Relaxed surfaces of Ac2NF (R-3m)

Miller indices refer to the conventional cell with roughly a = 3.9 Å, c = 19.6 Å. A slab's termination, or an adsorbate's site, needn't be the most stable one. Unless it was free, the lattice is the bulk crystal's, which may come from another functional.

A (0001) slab (8 Ac, 4 F and 4 N atoms), relaxed in RPBE with the first 11 atoms held:
16
Lattice="3.9058 0 0 0 6.7651 0 0 0 29.157" pbc="T T F"
F 0 0.021 7.102
Ac 1.953 5.643 8.446
Ac 0 2.22 8.473
N 1.953 1.128 9.989
N 0 4.51 9.989
Ac 0 0 11.444
Ac 1.953 3.383 11.444
F 0 2.255 13.328
F 1.953 5.638 13.328
Ac 1.953 1.128 15.213
Ac 0 4.51 15.213
N 0 0.028 16.617
N 1.953 3.349 16.659
Ac 0 2.25 18.215
Ac 1.953 5.671 18.174
F 1.953 1.099 19.552

A (0001) slab with N added as an adsorbate (16 Ac, 8 F and 9 N atoms), relaxed in RPBE with the first 22 atoms held:
33
Lattice="3.9058 6.7651 0 -3.9058 6.7651 0 0 0 29.157" pbc="T T F"
F 0 0.021 7.102
F 0 6.786 7.102
Ac -1.953 5.643 8.446
Ac 1.953 5.643 8.446
Ac 0 2.22 8.473
Ac 0 8.985 8.473
N 0 4.51 9.989
N -1.953 7.893 9.989
N 1.953 7.893 9.989
N 0 11.275 9.989
Ac 0 0 11.444
Ac -1.953 3.383 11.444
Ac 1.953 3.383 11.444
Ac 0 6.765 11.444
F 0 2.255 13.328
F -1.953 5.638 13.328
F 1.953 5.638 13.328
F 0 9.02 13.328
Ac 0 4.51 15.213
Ac -1.953 7.893 15.213
Ac 1.953 7.893 15.213
Ac 0 11.275 15.213
N 0 0.015 16.344
N 0 6.86 16.62
N -1.899 10.064 16.664
N 1.899 10.064 16.664
Ac 0 9.001 18.248
Ac 0 2.314 18.321
Ac -1.902 5.656 18.309
Ac 1.902 5.655 18.309
N 0 4.538 19.022
F -1.957 7.913 19.623
F 1.957 7.913 19.624

A (0001) slab (16 Ac, 8 F and 8 N atoms), relaxed in RPBE with the first 22 atoms held:
32
Lattice="3.9058 6.7651 0 -3.9058 6.7651 0 0 0 29.157" pbc="T T F"
F 0 0.021 7.102
F 0 6.786 7.102
Ac -1.953 5.643 8.446
Ac 1.953 5.643 8.446
Ac 0 2.22 8.473
Ac 0 8.985 8.473
N 0 4.51 9.989
N -1.953 7.893 9.989
N 1.953 7.893 9.989
N 0 11.275 9.989
Ac 0 0 11.444
Ac -1.953 3.383 11.444
Ac 1.953 3.383 11.444
Ac 0 6.765 11.444
F 0 2.255 13.328
F -1.953 5.638 13.328
F 1.953 5.638 13.328
F 0 9.02 13.328
Ac 0 4.51 15.213
Ac -1.953 7.893 15.213
Ac 1.953 7.893 15.213
Ac 0 11.275 15.213
N 0 0.026 16.611
N 0 6.792 16.611
N -1.953 10.109 16.667
N 1.953 10.109 16.667
Ac 0 2.253 18.22
Ac -1.953 5.668 18.174
Ac 1.953 5.668 18.174
Ac 0 9.018 18.22
F -1.953 7.863 19.55
F 1.953 7.863 19.55
